Relaxed structures: Pnma PtSi(101) on P63/mmc LaSeF(10-12)

3 cells of PtSi(101) on 2 of LaSeF(10-12), with [10-1] along [1-210]; the film is strained by +3.0% and +1.3% in the plane and −1.6% along its normal. The learned potential PET-MAD placed the film on the substrate, for up to three pairs of terminations. DFT then relaxed up to 6 Å on each side of the interface, with the rest of the substrate held and the rest of the film rigid, and the same atoms of each slab alone.

The interface (28 F, 28 La, 36 Pt, 28 Se and 36 Si atoms), relaxed in r2SCAN+rVV10:
156
Lattice="8.4107 0 0 0 10.9627 0 0 0 43.2" pbc="T T F"
F 2.107 9.999 6.627
F 6.312 9.999 6.627
Se 2.1 2.071 7.093
Se 6.306 2.071 7.093
La 0 4.221 7.136
La 4.206 4.221 7.136
Se 4.202 7.38 7.315
Se 8.408 7.38 7.315
F 2.102 5.147 7.56
F 6.307 5.147 7.56
La 0.004 10.403 7.58
La 4.21 10.403 7.58
F 0.003 1.192 9.391
F 4.208 1.192 9.391
La 2.103 6.835 9.41
La 6.309 6.835 9.41
Se 2.104 9.865 9.924
Se 6.309 9.865 9.924
Se 4.2 4.351 9.986
Se 8.405 4.351 9.986
La 2.106 1.96 10.362
La 6.311 1.96 10.362
F 0.003 7.522 10.453
F 4.208 7.522 10.453
F 2.103 3.621 12.211
F 6.308 3.621 12.211
La 0 9.102 12.211
La 4.205 9.102 12.211
Se 0 1.283 12.665
Se 4.205 1.283 12.665
Se 2.103 6.765 12.665
Se 6.308 6.765 12.665
La 0 4.428 13.119
La 4.205 4.428 13.119
F 2.103 9.909 13.119
F 6.308 9.909 13.119
La 2.103 0.559 14.933
La 6.308 0.559 14.933
F 0 6.041 14.933
F 4.205 6.041 14.933
Se 2.103 3.703 15.387
Se 6.308 3.703 15.387
Se 0 9.185 15.387
Se 4.205 9.185 15.387
F 0 1.366 15.841
F 4.205 1.366 15.841
La 2.103 6.847 15.841
La 6.308 6.847 15.841
La 0 2.979 17.655
La 4.205 2.979 17.655
F 2.103 8.46 17.655
F 6.308 8.46 17.655
Se 2.103 0.642 18.109
Se 6.308 0.642 18.109
Se 0 6.123 18.109
Se 4.205 6.123 18.109
F 2.103 3.786 18.562
F 6.308 3.786 18.562
La 0 9.267 18.562
La 4.205 9.267 18.562
La 6.298 5.444 20.336
F 0.025 10.88 20.349
La 2.112 5.421 20.414
F 4.191 10.835 20.433
Se 0.031 3.073 20.735
Se 4.183 3.074 20.791
Se 2.108 8.494 20.844
Se 6.324 8.508 20.797
La 2.118 0.687 21.285
La 6.301 0.726 21.254
F 4.277 6.164 21.43
F 8.321 6.103 21.504
F 6.328 2.48 22.999
F 2.083 2.259 23.105
La 0.109 7.861 23.248
La 4.265 7.899 23.241
Se 8.357 0.015 23.308
Se 4.51 0.026 23.68
Se 2.165 5.449 23.651
La 0.001 3.271 23.754
La 4.172 3.04 23.916
F 6.408 8.496 23.911
F 2.205 8.611 24.047
Se 6.148 5.451 24.247
Si 8.069 0.254 25.671
Pt 5.658 0.207 26.189
Pt 1.456 5.742 26.223
Pt 1.406 1.792 26.385
Pt 5.843 3.733 26.369
Pt 5.706 7.364 26.368
Si 8.323 7.614 26.432
Pt 1.266 9.657 26.366
Si 8.361 3.765 26.601
Si 3.273 0.166 26.939
Si 3.301 3.649 26.924
Si 3.313 7.313 26.934
Si 5.393 9.316 27.667
Si 5.402 1.912 27.772
Si 5.381 5.561 27.823
Si 0.562 5.71 28.432
Si 0.492 9.352 28.512
Si 0.483 1.949 28.552
Pt 2.999 5.442 28.636
Pt 3.006 9.161 28.566
Pt 7.189 0.198 28.734
Pt 3.01 1.911 28.723
Pt 7.318 7.496 28.696
Pt 7.316 3.952 28.751
Pt 5.418 9.298 30.142
Pt 1.315 0.084 30.234
Pt 5.446 2.023 30.199
Pt 5.465 5.686 30.209
Pt 1.335 7.391 30.236
Pt 1.296 3.722 30.263
Si 3.77 7.448 30.328
Si 3.779 0.129 30.35
Si 3.778 3.806 30.374
Si 7.244 0.095 31.053
Si 7.244 3.749 31.053
Si 7.244 7.403 31.053
Si 0.948 1.942 31.796
Si 0.948 5.596 31.796
Si 0.948 9.25 31.796
Si 4.455 1.929 32.517
Si 4.455 5.584 32.517
Si 4.455 9.238 32.517
Pt 6.92 1.927 32.619
Pt 6.92 5.582 32.619
Pt 6.92 9.236 32.619
Pt 2.775 0.104 32.672
Pt 2.775 3.758 32.672
Pt 2.775 7.412 32.672
Pt 0.919 1.929 34.138
Pt 0.919 5.583 34.138
Pt 0.919 9.238 34.138
Pt 5.216 0.105 34.183
Pt 5.216 3.76 34.183
Pt 5.216 7.414 34.183
Si 7.73 0.102 34.368
Si 7.73 3.756 34.368
Si 7.73 7.411 34.368
Si 2.882 0.102 35.093
Si 2.882 3.756 35.093
Si 2.882 7.41 35.093
Si 4.98 1.928 35.989
Si 4.98 5.583 35.989
Si 4.98 9.237 35.989
Pt 6.861 0.1 36.505
Pt 2.545 1.928 36.468
Pt 6.861 3.755 36.505
Pt 2.545 5.582 36.468
Pt 6.861 7.409 36.505
Pt 2.545 9.236 36.468
Si 0.048 1.929 36.586
Si 0.048 5.583 36.586
Si 0.048 9.237 36.586

The strained slab of Pnma PtSi(101) alone (36 Pt and 36 Si atoms), relaxed in r2SCAN+rVV10:
72
Lattice="8.4107 0 0 0 10.9627 0 0 0 24" pbc="T T F"
Si 8.219 0.082 6.847
Si 8.219 3.736 6.847
Si 8.219 7.391 6.847
Pt 1.365 1.897 6.894
Pt 1.366 5.552 6.894
Pt 1.365 9.207 6.894
Pt 5.732 0.122 7.006
Pt 5.732 3.776 7.007
Pt 5.732 7.431 7.007
Si 3.295 0.137 7.44
Si 3.295 3.792 7.44
Si 3.295 7.446 7.44
Si 5.327 1.95 8.341
Si 5.327 5.604 8.341
Si 5.327 9.258 8.341
Si 0.54 1.944 9.056
Si 0.54 5.598 9.056
Si 0.54 9.253 9.056
Pt 7.365 0.111 9.297
Pt 3.006 1.98 9.26
Pt 7.365 3.765 9.297
Pt 3.006 5.635 9.261
Pt 7.365 7.419 9.297
Pt 3.006 9.289 9.261
Pt 1.349 0.148 10.841
Pt 5.496 1.94 10.758
Pt 1.349 3.802 10.841
Pt 5.496 5.594 10.758
Pt 1.349 7.457 10.841
Pt 5.496 9.248 10.758
Si 3.806 0.124 10.913
Si 3.806 3.778 10.913
Si 3.806 7.433 10.913
Si 7.284 0.122 11.629
Si 7.284 3.776 11.629
Si 7.284 7.43 11.629
Si 0.988 1.969 12.372
Si 0.988 5.623 12.372
Si 0.988 9.277 12.372
Si 4.495 1.956 13.093
Si 4.495 5.61 13.093
Si 4.495 9.265 13.093
Pt 2.816 0.131 13.248
Pt 6.96 1.954 13.196
Pt 2.816 3.785 13.248
Pt 6.96 5.609 13.196
Pt 2.816 7.439 13.248
Pt 6.96 9.263 13.196
Pt 0.959 1.956 14.715
Pt 0.959 5.61 14.715
Pt 0.959 9.264 14.715
Pt 5.256 0.132 14.759
Pt 5.256 3.786 14.759
Pt 5.256 7.441 14.759
Si 7.77 0.129 14.945
Si 7.77 3.783 14.945
Si 7.77 7.438 14.945
Si 2.922 0.129 15.669
Si 2.922 3.783 15.669
Si 2.922 7.437 15.669
Si 5.02 1.955 16.566
Si 5.02 5.609 16.566
Si 5.02 9.264 16.566
Pt 2.585 1.955 17.044
Pt 2.585 5.609 17.044
Pt 2.585 9.263 17.044
Pt 6.902 0.127 17.082
Pt 6.902 3.781 17.082
Pt 6.902 7.436 17.082
Si 0.088 1.955 17.163
Si 0.088 5.61 17.163
Si 0.088 9.264 17.163
